Relaxed crystal structures

ScBeZn (P-6m2), relaxed in r2SCAN:
{"group": "P-6m2", "cell": {"a": 4.095, "c": 3.183}, "sites": [["Sc", "1a", 0, 0, 0], ["Be", "1d", "1/3", "2/3", 0.5], ["Zn", "1f", "2/3", "1/3", 0.5]]}

NiZnAl4 (P4/mmm), relaxed in r2SCAN:
{"group": "P4/mmm", "cell": {"a": 4.035, "c": 5.895}, "sites": [["Ni", "1a", 0, 0, 0], ["Zn", "1d", 0.5, 0.5, 0.5], ["Al", "4i", 0, 0.5, 0.2302]]}

CoZn2Al6 (I4/mmm), relaxed in r2SCAN:
{"group": "I4/mmm", "cell": {"a": 4.04, "c": 18.027}, "sites": [["Co", "2a", 0, 0, 0], ["Zn", "4e", 0, 0, 0.335], ["Al", "8g", 0, 0.5, 0.0742], ["Al", "4d", 0, 0.5, 0.25]]}

NiZnAl4 (P4/mmm), relaxed in r2SCAN:
{"group": "P4/mmm", "cell": {"a": 2.763, "c": 11.3}, "sites": [["Ni", "1a", 0, 0, 0], ["Al", "2h", 0.5, 0.5, 0.1366], ["Al", "2g", 0, 0, 0.3211], ["Zn", "1d", 0.5, 0.5, 0.5]]}

LiCaZn3Al4 (P4/mmm), relaxed in PBEsol:
{"group": "P4/mmm", "cell": {"a": 4.061, "c": 9.288}, "sites": [["Zn", "1a", 0, 0, 0], ["Li", "1c", 0.5, 0.5, 0], ["Ca", "1b", 0, 0, 0.5], ["Zn", "2h", 0.5, 0.5, 0.368], ["Al", "4i", 0, 0.5, 0.1991]]}

LiCu2Zn2Al7 (P4/mmm), relaxed in r2SCAN:
{"group": "P4/mmm", "cell": {"a": 2.761, "c": 23.215}, "sites": [["Li", "1a", 0, 0, 0], ["Zn", "2h", 0.5, 0.5, 0.0861], ["Al", "2g", 0, 0, 0.1713], ["Al", "2h", 0.5, 0.5, 0.2626], ["Cu", "2g", 0, 0, 0.3363], ["Al", "2h", 0.5, 0.5, 0.4095], ["Al", "1b", 0, 0, 0.5]]}

NiZnGa4 (P4/mmm), relaxed in PBEsol:
{"group": "P4/mmm", "cell": {"a": 2.813, "c": 11.727}, "sites": [["Ni", "1a", 0, 0, 0], ["Ga", "2h", 0.5, 0.5, 0.1262], ["Ga", "2h", 0.5, 0.5, 0.3407], ["Zn", "1b", 0, 0, 0.5]]}

NiZnAl4 (P4/mmm), no spin, relaxed in r2SCAN:
{"group": "P4/mmm", "cell": {"a": 2.807, "c": 21.861}, "sites": [["Al", "1a", 0, 0, 0], ["Ni", "2h", 0.5, 0.5, 0.0659], ["Al", "2g", 0, 0, 0.1349], ["Al", "2h", 0.5, 0.5, 0.2292], ["Zn", "2g", 0, 0, 0.3196], ["Al", "2h", 0.5, 0.5, 0.4085], ["Al", "1b", 0, 0, 0.5]]}

Ni2CuZn2Al10 (Amm2), relaxed in PBEsol:
{"group": "Amm2", "cell": {"a": 3.997, "b": 3.98, "c": 28.956}, "sites": [["Cu", "2a", 0, 0, 0], ["Ni", "2b", 0.5, 0, 0.6001], ["Ni", "2b", 0.5, 0, 0.4001], ["Zn", "2a", 0, 0, 0.2121], ["Zn", "2b", 0.5, 0, 0.7133], ["Al", "2b", 0.5, 0, 0.0509], ["Al", "2b", 0.5, 0, 0.949], ["Al", "2b", 0.5, 0, 0.1463], ["Al", "2b", 0.5, 0, 0.8528], ["Al", "2b", 0.5, 0, 0.28], ["Al", "2a", 0, 0, 0.551], ["Al", "2a", 0, 0, 0.4488], ["Al", "2a", 0, 0, 0.6452], ["Al", "2a", 0, 0, 0.3538], ["Al", "2a", 0, 0, 0.7816]]}

NiZnAl4 (R-3m), relaxed in PBEsol:
{"group": "R-3m", "cell": {"a": 4.062, "c": 40.275}, "sites": [["Zn", "6c", 0, 0, 0.1236], ["Ni", "6c", 0, 0, 0.3737], ["Al", "6c", 0, 0, 0.057], ["Al", "6c", 0, 0, 0.1877], ["Al", "6c", 0, 0, 0.3135], ["Al", "6c", 0, 0, 0.432]]}

NiZnAl4 (P4/mcc), relaxed in r2SCAN:
{"group": "P4/mcc", "cell": {"a": 6.05, "c": 4.821}, "sites": [["Ni", "2a", 0, 0, 0.25], ["Zn", "2c", 0.5, 0.5, 0.25], ["Al", "8m", 0.139, 0.6748, 0]]}

NiZnAl4 (P4/nbm), relaxed in r2SCAN:
{"group": "P4/nbm", "origin": 1, "cell": {"a": 6.044, "c": 4.791}, "sites": [["Ni", "2a", 0, 0, 0], ["Zn", "2b", 0, 0, 0.5], ["Al", "8m", 0.1578, 0.6578, 0.2288]]}

Ni3CdZn2Al12 (P4/mmm), relaxed in PBEsol:
{"group": "P4/mmm", "cell": {"a": 4.031, "c": 18.264}, "sites": [["Cd", "1c", 0.5, 0.5, 0], ["Zn", "2h", 0.5, 0.5, 0.3388], ["Ni", "2g", 0, 0, 0.177], ["Ni", "1b", 0, 0, 0.5], ["Al", "4i", 0, 0.5, 0.1044], ["Al", "4i", 0, 0.5, 0.2521], ["Al", "4i", 0, 0.5, 0.4257]]}

Ni3CdZn2Al12 (P4/mmm), relaxed in r2SCAN:
{"group": "P4/mmm", "cell": {"a": 4.035, "c": 18.321}, "sites": [["Cd", "1c", 0.5, 0.5, 0], ["Zn", "2h", 0.5, 0.5, 0.3392], ["Ni", "2g", 0, 0, 0.1773], ["Ni", "1b", 0, 0, 0.5], ["Al", "4i", 0, 0.5, 0.1055], ["Al", "4i", 0, 0.5, 0.2521], ["Al", "4i", 0, 0.5, 0.4264]]}

Ni3CdZn2Al12 (I4/mcm), relaxed in r2SCAN:
{"group": "I4/mcm", "cell": {"a": 6.103, "c": 29.974}, "sites": [["Cd", "4c", 0, 0, 0], ["Ni", "8f", 0, 0, 0.0875], ["Zn", "8f", 0, 0, 0.1688], ["Ni", "4a", 0, 0, 0.25], ["Al", "16l", 0.3465, 0.8465, 0.053], ["Al", "16l", 0.158, 0.658, 0.1223], ["Al", "16l", 0.1579, 0.6579, 0.2151]]}

Ni3CdZn2Al12 (I41/amd), relaxed in r2SCAN:
{"group": "I4_1/amd", "origin": 2, "cell": {"a": 5.885, "c": 34.216}, "sites": [["Cd", "4b", 0, 0.25, 0.375], ["Zn", "8e", 0, 0.25, 0.0411], ["Ni", "4a", 0, 0.75, 0.125], ["Ni", "8e", 0, 0.25, 0.2087], ["Al", "16f", 0.2701, 0, 0], ["Al", "32i", 0.2419, 0.9744, 0.0819]]}
